Relaxed structures from a DFT study of the Al vacancy at the threading mixed (a+c) dislocation in AlN (P63mc)

They can include metastable forms and reference structures, such as a clean host or a free molecule. Learned potentials proposed many of the starting structures, and made any amorphous part.

The defect in the dipole's cell (Al335N336, charge -1), relaxed in r2SCAN:
671
Lattice="18.421 -18.8895 1.8583 18.7425 18.8895 -2.6399 0 0 9.9566" pbc="T T T"
N 13.509 11.855 -1.647
N 22.893 11.658 -1.535
Al 27.49 7.236 -1.413
N 19.829 11.7 -1.401
N 16.699 11.753 -1.428
Al 25.938 9.855 -1.268
N 21.56 14.377 -1.257
N 18.48 14.422 -1.197
N 15.338 14.515 -1.244
Al 26.07 4.582 -1.065
Al 24.435 7.21 -1.086
Al 13.485 9.981 -1.131
Al 15.108 7.22 -0.985
Al 22.873 9.874 -0.994
Al 24.459 12.521 -1.011
Al 23.038 4.521 -0.859
Al 18.258 7.221 -0.876
Al 21.367 7.205 -0.911
Al 16.648 9.933 -0.913
Al 19.783 9.899 -0.875
Al 15.127 12.676 -0.868
N 20.388 17.097 -0.944
N 17.308 17.159 -0.914
Al 27.885 2.033 -0.819
Al 16.836 4.522 -0.796
Al 19.96 4.521 -0.777
Al 18.292 12.603 -0.757
Al 21.402 12.57 -0.803
Al 31.397 1.29 -0.706
Al 24.844 1.851 -0.715
Al 34.489 0.998 -0.626
Al 18.684 1.821 -0.59
Al 21.771 1.818 -0.628
Al 26.66 -0.79 -0.465
Al 16.967 15.335 -0.53
Al 20.069 15.282 -0.542
N 31.876 4.685 -0.295
Al 18.899 18.008 -0.24
Al 9.44 0.45 -0.064
Al 33.418 3.719 -0.09
N 7.094 4.407 -0.007
Al 6.549 0.773 0.066
Al 3.489 0.863 0.079
Al 13.182 -3.681 0.236
N 28.999 4.629 0.329
N 8.836 7.088 0.31
Al 5.428 3.532 0.398
N 10.38 4.263 0.493
N 27.444 7.247 0.467
N 10.41 9.898 0.465
Al 30.279 -6.078 0.608
N 8.72 -4.668 0.638
N 29.907 -4.053 0.566
Al 8.621 3.43 0.611
N 25.9 9.88 0.617
Al 11.769 -6.372 0.711
Al 30.571 3.841 0.748
Al 7.196 6.202 0.707
N 11.969 7.112 0.668
N 7.173 -7.276 0.796
N 26.058 4.557 0.816
N 24.416 7.211 0.801
N 13.525 9.942 0.788
N 32.668 -1.521 0.948
Al 29.025 6.391 0.885
N 15.129 7.195 0.928
N 22.851 9.889 0.898
N 24.412 12.559 0.877
Al 10.258 -9.02 0.978
Al 10.273 -3.874 1.002
N 13.682 4.41 0.972
N 23.049 4.506 1.034
N 18.271 7.212 1.028
N 21.367 7.202 0.985
Al 27.474 9.003 1.04
N 16.665 9.931 0.995
N 19.78 9.907 1.024
N 15.157 12.679 1.04
N 27.932 1.948 1.068
N 16.859 4.497 1.112
N 19.978 4.507 1.124
Al 10.368 6.124 1.054
N 18.285 12.622 1.146
N 21.372 12.597 1.093
Al 8.745 -6.416 1.207
N 5.822 -4.577 1.177
Al 32.299 -3.327 1.184
N 31.397 1.448 1.195
N 24.879 1.814 1.185
Al 11.945 8.974 1.217
N 29.597 -0.538 1.272
N 34.492 1.053 1.285
N 12.503 1.611 1.334
N 15.61 1.763 1.313
N 18.708 1.801 1.313
N 21.797 1.799 1.272
Al 25.986 6.343 1.299
N 26.718 -0.874 1.427
Al 27.63 3.738 1.369
Al 13.559 6.262 1.431
Al 24.409 8.984 1.372
Al 13.523 11.775 1.416
N 20.018 15.319 1.359
N 16.916 15.359 1.375
N 7.794 -1.972 1.508
N 20.537 -0.91 1.508
N 23.63 -0.911 1.465
Al 12.162 3.442 1.547
Al 22.93 6.304 1.537
Al 15.073 9.029 1.486
N 4.724 -1.839 1.622
N 11.323 -1.332 1.638
N 14.358 -0.994 1.635
N 17.447 -0.918 1.56
Al 24.622 3.624 1.614
Al 16.714 6.32 1.606
Al 19.839 6.314 1.635
Al 18.217 9.019 1.602
Al 21.33 8.991 1.562
Al 16.684 11.735 1.644
Al 22.908 11.653 1.553
N 22.321 -14.392 1.719
N 19.208 -14.337 1.735
Al 7.382 -3.752 1.737
N 19.254 -3.614 1.739
N 22.365 -3.622 1.7
N 25.546 -3.615 1.737
Al 34.275 -0.779 1.658
Al 31.344 -0.483 1.738
Al 15.325 3.586 1.72
Al 21.554 3.609 1.735
Al 19.823 11.69 1.677
N 18.849 18.05 1.659
N 9.414 0.48 1.799
Al 26.487 0.967 1.82
Al 18.454 3.616 1.77
N 33.391 3.804 1.782
Al 21.539 14.355 1.826
Al 15.262 14.463 1.795
N 16.159 -14.26 1.889
N 20.933 -11.687 1.873
N 24.079 -11.742 1.932
N 22.551 -9.022 1.925
N 20.945 -6.317 1.858
N 24.073 -6.329 1.878
N 16.18 -3.632 1.86
N 29.028 -3.619 1.918
Al 23.383 0.907 1.896
Al 29.549 1.34 1.858
Al 18.441 14.393 1.876
Al 18.832 -17.98 1.967
N 17.839 -11.64 1.974
N 19.433 -8.989 1.954
N 25.697 -9.035 2.046
N 17.848 -6.305 1.955
Al 4.391 -3.648 1.998
Al 28.4 -1.727 2.024
N 6.557 0.812 1.956
Al 14.131 0.836 2.011
N 3.507 0.892 1.978
Al 17.203 0.899 1.984
Al 20.29 0.905 1.953
Al 33.03 2.026 2.033
N 16.347 -8.975 2.131
N 27.237 -6.28 2.052
N 13.157 -3.757 2.103
Al 22.122 -1.804 2.146
Al 25.232 -1.784 2.121
Al 20.354 17.07 2.132
Al 20.729 -15.3 2.224
N 14.782 -6.338 2.185
Al 19.029 -1.802 2.192
Al 11.174 0.523 2.183
Al 17.272 17.117 2.161
Al 17.664 -15.255 2.304
N 14.773 -11.601 2.251
Al 23.969 -4.506 2.346
Al 15.954 -1.822 2.278
Al 9.487 -1.488 2.341
Al 6.339 -1.023 2.292
N 5.449 3.565 2.305
Al 22.474 -12.621 2.428
Al 17.749 -4.503 2.444
Al 20.83 -4.507 2.354
Al 12.904 -1.967 2.398
Al 3.236 -0.93 2.357
Al 19.375 -12.58 2.454
Al 20.987 -9.903 2.507
Al 24.109 -9.933 2.548
N 13.27 -8.969 2.451
Al 19.412 -7.197 2.515
Al 22.516 -7.211 2.474
N 30.428 -6.168 2.526
Al 27.223 -4.458 2.464
N 8.631 3.429 2.499
N 30.428 3.739 2.522
Al 16.322 -12.53 2.645
Al 17.905 -9.875 2.618
Al 25.66 -7.199 2.566
N 11.718 -6.341 2.59
N 7.22 6.215 2.615
N 11.729 -11.595 2.669
Al 16.35 -7.199 2.69
Al 14.724 -4.549 2.653
Al 8.189 1.589 2.658
Al 5.105 1.736 2.669
Al 2.021 1.797 2.677
Al 27.252 -9.954 2.753
N 10.147 -3.661 2.774
Al 31.967 4.631 2.82
N 28.959 6.371 2.765
N 8.848 8.916 2.809
Al 14.844 -9.85 2.881
N 10.207 -8.995 2.859
Al 28.827 -7.146 2.881
N 27.425 8.984 2.924
Al 13.298 -12.481 3.042
Al 13.3 -7.206 3.012
N 32.202 -3.417 3.05
N 10.422 6.119 2.977
N 8.69 -6.362 3.086
Al 11.707 -4.553 3.106
Al 7.096 4.368 3.055
N 11.979 8.957 3.134
Al 30.51 -4.344 3.168
N 27.528 3.672 3.235
N 25.931 6.315 3.185
Al 11.791 -9.854 3.268
N 13.589 6.242 3.342
N 24.372 8.969 3.261
N 13.565 11.789 3.314
N 12.148 3.447 3.441
Al 29.093 4.625 3.442
N 22.89 6.282 3.431
Al 8.806 7.08 3.371
N 15.097 9.022 3.395
N 22.892 11.659 3.443
Al 10.265 -7.248 3.453
N 34.216 -0.769 3.549
N 24.554 3.59 3.505
N 16.713 6.302 3.511
N 19.816 6.296 3.536
N 18.219 9.017 3.505
N 21.313 8.985 3.458
Al 10.379 9.902 3.541
N 7.283 -3.667 3.603
N 31.313 -0.528 3.604
N 15.305 3.561 3.627
N 21.504 3.579 3.634
Al 10.428 4.298 3.58
Al 27.488 7.237 3.566
N 19.828 11.703 3.577
N 16.704 11.757 3.553
N 26.424 0.939 3.716
N 29.509 1.287 3.738
N 18.42 3.588 3.674
Al 11.954 7.132 3.732
Al 25.937 9.856 3.71
N 21.553 14.378 3.721
N 15.26 14.534 3.724
Al 8.837 -4.626 3.756
N 23.324 0.873 3.796
N 18.46 14.426 3.778
N 18.848 -17.948 3.871
Al 7.22 -7.26 3.893
N 4.324 -3.602 3.89
N 14.103 0.8 3.907
N 17.164 0.864 3.883
N 20.241 0.871 3.854
N 33.014 2.055 3.909
Al 26.069 4.578 3.913
Al 24.435 7.21 3.892
Al 13.502 9.962 3.877
N 22.065 -1.838 4.046
N 25.157 -1.817 4.014
N 28.265 -1.769 3.95
Al 32.613 -1.693 4.039
Al 13.66 4.457 4.034
Al 15.113 7.213 3.996
Al 22.873 9.874 3.984
Al 24.459 12.521 3.967
N 20.379 17.098 4.033
N 20.745 -15.274 4.127
N 18.98 -1.836 4.091
N 11.155 0.552 4.059
Al 23.038 4.52 4.118
Al 18.259 7.221 4.102
Al 21.367 7.204 4.067
Al 16.649 9.933 4.066
Al 19.783 9.9 4.103
Al 15.123 12.674 4.118
N 17.289 17.157 4.062
N 17.668 -15.221 4.2
N 23.91 -4.534 4.245
N 15.909 -1.862 4.174
N 9.43 -1.386 4.244
N 6.282 -0.97 4.194
Al 27.886 2.019 4.161
Al 16.838 4.52 4.182
Al 19.96 4.521 4.201
Al 18.293 12.606 4.225
Al 21.401 12.571 4.176
N 22.483 -12.601 4.33
Al 5.832 -4.6 4.275
N 17.7 -4.532 4.338
N 20.784 -4.532 4.252
N 12.883 -2.022 4.277
N 3.181 -0.883 4.257
Al 34.47 0.978 4.348
Al 31.379 1.249 4.279
Al 21.771 1.817 4.349
Al 24.845 1.845 4.257
N 19.373 -12.561 4.351
N 20.976 -9.898 4.406
N 19.381 -7.208 4.411
N 22.495 -7.225 4.378
N 27.124 -4.465 4.39
Al 29.573 -0.538 4.361
Al 12.504 1.679 4.404
Al 15.593 1.795 4.387
Al 18.684 1.821 4.388
Al 20.06 15.283 4.436
N 16.305 -12.504 4.531
N 17.881 -9.868 4.51
N 24.111 -9.935 4.455
N 25.647 -7.224 4.476
N 14.66 -4.584 4.537
Al 23.593 -0.886 4.543
Al 26.666 -0.828 4.468
N 8.138 1.649 4.549
Al 16.935 15.335 4.45
Al 17.364 -17.032 4.593
N 16.305 -7.211 4.579
Al 7.739 -2.046 4.607
Al 17.428 -0.893 4.636
Al 20.51 -0.892 4.584
N 1.976 1.839 4.576
N 5.063 1.782 4.568
Al 4.689 -1.872 4.699
Al 11.293 -1.212 4.733
Al 14.343 -0.951 4.711
N 31.886 4.693 4.683
Al 18.888 18.007 4.74
Al 19.244 -14.372 4.818
Al 22.341 -14.422 4.793
N 14.806 -9.851 4.767
N 28.823 -7.174 4.778
Al 19.236 -3.596 4.817
Al 22.328 -3.606 4.767
Al 25.449 -3.582 4.774
N 13.257 -12.481 4.919
N 13.242 -7.231 4.896
Al 20.935 -6.306 4.936
Al 16.178 -3.606 4.945
Al 9.439 0.449 4.915
Al 33.416 3.707 4.885
Al 16.216 -14.302 4.984
Al 24.074 -11.755 5
Al 20.948 -11.701 4.951
Al 19.445 -8.988 5.035
Al 22.545 -9.021 4.998
Al 17.853 -6.293 5.038
Al 24.05 -6.314 4.954
N 11.622 -4.631 4.974
N 30.325 -4.317 5.029
Al 6.547 0.772 5.044
N 7.091 4.403 4.971
Al 17.874 -11.655 5.061
N 11.743 -9.871 5.149
Al 25.676 -9.039 5.111
Al 27.197 -6.287 5.115
Al 28.63 -3.516 5.133
Al 3.486 0.862 5.058
Al 16.375 -8.973 5.219
Al 13.182 -3.681 5.215
Al 14.83 -11.62 5.344
N 10.207 -7.277 5.333
Al 14.803 -6.318 5.279
N 28.995 4.642 5.302
N 8.829 7.077 5.287
Al 5.426 3.53 5.376
N 27.444 7.251 5.446
Al 13.314 -8.981 5.545
N 10.38 4.261 5.472
N 10.38 9.868 5.451
Al 30.358 -6.137 5.642
N 8.719 -4.667 5.617
Al 8.62 3.429 5.589
N 11.968 7.108 5.648
N 25.9 9.882 5.595
Al 11.769 -6.371 5.689
Al 30.572 3.864 5.708
Al 7.192 6.196 5.684
Al 11.788 -11.62 5.768
N 7.172 -7.275 5.774
N 26.054 4.565 5.793
N 24.415 7.214 5.779
N 13.541 9.924 5.788
N 32.602 -1.596 5.94
Al 29.025 6.399 5.864
N 15.134 7.189 5.909
N 22.852 9.889 5.876
N 24.413 12.559 5.855
Al 10.257 -9.019 5.956
Al 10.273 -3.874 5.98
N 27.924 1.966 6.046
N 13.682 4.41 5.951
N 23.043 4.513 6.01
Al 10.367 6.122 6.032
N 18.271 7.212 6.006
N 21.366 7.203 5.963
Al 27.474 9.007 6.019
N 16.668 9.931 5.973
N 19.781 9.906 6.002
N 15.157 12.694 6.026
N 16.859 4.496 6.091
N 19.976 4.508 6.102
N 18.29 12.622 6.127
N 21.374 12.596 6.072
Al 8.744 -6.416 6.185
N 5.819 -4.577 6.156
N 29.542 -0.52 6.238
N 31.395 1.429 6.171
N 21.787 1.804 6.249
N 24.854 1.837 6.155
Al 11.941 8.981 6.189
N 34.479 1.04 6.251
N 12.502 1.61 6.312
N 15.608 1.763 6.291
N 18.703 1.802 6.291
Al 27.629 3.754 6.344
Al 25.984 6.349 6.277
N 20.035 15.32 6.335
Al 32.198 -3.409 6.4
N 23.591 -0.899 6.443
N 26.611 -0.796 6.36
Al 13.559 6.263 6.408
Al 24.409 8.986 6.351
Al 13.471 11.821 6.377
N 16.966 15.366 6.352
N 17.318 -16.995 6.489
N 7.792 -1.971 6.486
N 17.441 -0.917 6.538
N 20.521 -0.907 6.485
Al 12.161 3.442 6.525
Al 22.928 6.308 6.515
Al 15.076 9.028 6.465
Al 21.331 8.992 6.54
Al 22.909 11.652 6.531
N 4.72 -1.839 6.6
N 11.321 -1.332 6.616
N 14.355 -0.994 6.613
Al 34.242 -0.799 6.63
Al 24.614 3.639 6.591
Al 16.715 6.318 6.585
Al 19.838 6.315 6.613
Al 18.218 9.02 6.579
Al 16.678 11.74 6.616
N 18.865 18.054 6.638
N 22.319 -14.395 6.697
N 19.205 -14.34 6.713
Al 7.38 -3.752 6.715
N 19.238 -3.614 6.717
N 22.317 -3.621 6.673
N 25.378 -3.598 6.671
Al 31.298 -0.503 6.715
Al 15.324 3.586 6.698
Al 18.453 3.616 6.748
Al 21.55 3.612 6.713
Al 19.825 11.688 6.655
N 20.934 -6.319 6.838
N 16.175 -3.632 6.838
N 9.413 0.48 6.778
Al 26.45 1.015 6.786
Al 29.555 1.377 6.836
N 33.391 3.795 6.756
Al 21.548 14.354 6.804
Al 15.303 14.493 6.798
Al 18.825 -17.984 6.947
N 16.156 -14.265 6.868
N 20.93 -11.69 6.851
N 24.074 -11.748 6.909
N 19.43 -8.992 6.932
N 22.544 -9.028 6.902
N 17.844 -6.306 6.933
N 24.049 -6.331 6.863
N 6.555 0.812 6.934
Al 20.283 0.906 6.932
Al 23.369 0.918 6.874
Al 18.464 14.394 6.853
N 17.838 -11.642 6.953
N 25.681 -9.051 7.022
N 27.177 -6.301 7.013
Al 4.388 -3.648 6.976
N 28.371 -3.374 6.984
Al 28.207 -1.528 7.034
Al 14.129 0.837 6.989
N 3.505 0.892 6.956
Al 17.2 0.9 6.962
Al 33.027 2.014 7.007
N 16.346 -8.975 7.109
N 13.155 -3.757 7.082
Al 22.097 -1.803 7.123
Al 25.179 -1.767 7.088
Al 17.287 17.125 7.131
Al 20.363 17.07 7.109
Al 20.726 -15.303 7.203
N 14.775 -11.599 7.228
N 14.781 -6.338 7.163
Al 19.019 -1.801 7.171
Al 11.173 0.523 7.161
Al 17.66 -15.261 7.283
Al 20.804 -4.509 7.334
Al 23.889 -4.506 7.333
Al 15.95 -1.822 7.257
Al 9.486 -1.488 7.319
Al 6.338 -1.023 7.27
Al 3.232 -0.929 7.335
N 5.447 3.565 7.283
Al 19.373 -12.584 7.433
Al 22.471 -12.624 7.406
N 13.271 -8.969 7.429
Al 17.74 -4.504 7.424
Al 26.937 -4.473 7.374
Al 12.902 -1.967 7.376
Al 20.982 -9.907 7.486
Al 24.099 -9.942 7.527
Al 19.405 -7.2 7.494
Al 22.501 -7.22 7.453
Al 25.634 -7.221 7.548
N 30.388 -6.336 7.465
N 8.629 3.43 7.477
N 30.428 3.736 7.479
Al 16.32 -12.534 7.623
N 11.731 -11.593 7.647
Al 17.902 -9.878 7.596
N 11.718 -6.341 7.569
Al 14.721 -4.549 7.631
Al 8.188 1.59 7.637
Al 5.104 1.737 7.647
N 7.219 6.216 7.594
Al 27.237 -9.969 7.733
Al 16.348 -7.199 7.669
Al 2.018 1.797 7.655
N 28.962 6.368 7.745
N 10.208 -8.994 7.837
Al 28.815 -7.147 7.841
N 10.147 -3.661 7.752
Al 31.968 4.622 7.794
Al 14.844 -9.85 7.86
N 27.426 8.984 7.903
Al 13.303 -12.477 8.022
Al 13.299 -7.206 7.99
Al 7.095 4.369 8.034
N 10.419 6.121 7.955
N 8.69 -6.362 8.064
Al 11.706 -4.553 8.084
N 11.969 8.966 8.109
Al 11.791 -9.852 8.246
N 32.347 -3.289 8.239
N 27.529 3.683 8.21
N 25.93 6.317 8.164
N 24.371 8.97 8.24
N 13.586 6.246 8.319
Al 8.805 7.083 8.35
Al 10.265 -7.248 8.432
N 12.147 3.448 8.419
Al 29.102 4.62 8.423
N 22.889 6.283 8.41
N 15.089 9.036 8.376
N 21.313 8.985 8.437
N 34.263 -0.719 8.517
N 24.553 3.595 8.485
N 16.71 6.306 8.491
N 19.816 6.297 8.514
N 18.218 9.017 8.483
Al 10.372 9.914 8.505
N 7.285 -3.667 8.581
N 31.331 -0.474 8.578
N 15.303 3.563 8.605
N 21.504 3.58 8.613
Al 10.428 4.301 8.558
Al 8.838 -4.626 8.733
N 26.419 0.961 8.695
N 29.527 1.339 8.725
N 18.42 3.59 8.653
Al 11.951 7.138 8.705
N 18.842 -17.95 8.848
N 20.241 0.872 8.833
N 23.325 0.877 8.777
Al 7.22 -7.259 8.872
N 4.33 -3.602 8.867
N 28.255 -1.568 8.914
N 14.103 0.8 8.885
N 17.165 0.865 8.862
N 33.034 2.075 8.89
Al 28.685 -3.434 9.016
N 22.069 -1.836 9.026
N 25.174 -1.802 8.998
Al 32.665 -1.617 8.992
N 11.156 0.552 9.037
Al 13.659 4.46 9.011
N 20.744 -15.274 9.105
N 18.981 -1.835 9.07
N 17.666 -15.226 9.177
N 20.786 -4.529 9.235
N 23.918 -4.518 9.246
N 15.91 -1.861 9.153
N 9.431 -1.385 9.222
N 6.284 -0.969 9.173
N 3.188 -0.882 9.235
N 19.372 -12.562 9.329
N 22.483 -12.6 9.309
Al 5.836 -4.6 9.253
N 17.701 -4.532 9.317
N 27.08 -4.452 9.293
N 12.884 -2.022 9.255
N 20.976 -9.897 9.385
N 24.111 -9.931 9.436
N 19.381 -7.207 9.39
N 22.495 -7.222 9.357
Al 29.611 -0.469 9.362
Al 12.504 1.68 9.381
Al 15.593 1.796 9.365
N 16.305 -12.506 9.509
N 17.881 -9.869 9.488
N 25.652 -7.214 9.463
N 14.66 -4.584 9.516
Al 23.599 -0.885 9.521
N 8.139 1.651 9.528
N 5.066 1.784 9.547
Al 17.355 -17.038 9.567
N 16.305 -7.211 9.558
Al 7.741 -2.046 9.585
Al 17.429 -0.893 9.615
Al 20.513 -0.891 9.563
N 1.982 1.842 9.554
N 27.264 -9.971 9.651
N 14.805 -9.853 9.746
Al 4.694 -1.872 9.677
Al 11.293 -1.212 9.711
Al 14.343 -0.95 9.689
Al 19.242 -14.374 9.795
Al 22.34 -14.422 9.772
N 28.806 -7.147 9.773
Al 19.237 -3.596 9.797
Al 22.332 -3.601 9.754
Al 25.478 -3.568 9.778
N 13.259 -12.486 9.899
Al 20.947 -11.701 9.93
N 13.242 -7.232 9.875
Al 20.936 -6.305 9.915
Al 24.052 -6.309 9.931
Al 16.178 -3.605 9.924
Al 16.213 -14.306 9.96
Al 24.074 -11.752 9.979
Al 17.873 -11.657 10.039
Al 19.444 -8.988 10.014
Al 22.546 -9.019 9.978
Al 17.853 -6.293 10.017
N 11.623 -4.631 9.953
N 11.744 -9.872 10.127
Al 25.677 -9.03 10.093
Al 27.194 -6.232 10.087
Al 16.375 -8.973 10.198
Al 14.83 -11.622 10.323
N 10.207 -7.277 10.311
Al 14.803 -6.318 10.257
Al 13.314 -8.982 10.523
Al 11.79 -11.622 10.746
N 17.331 -16.984 11.466
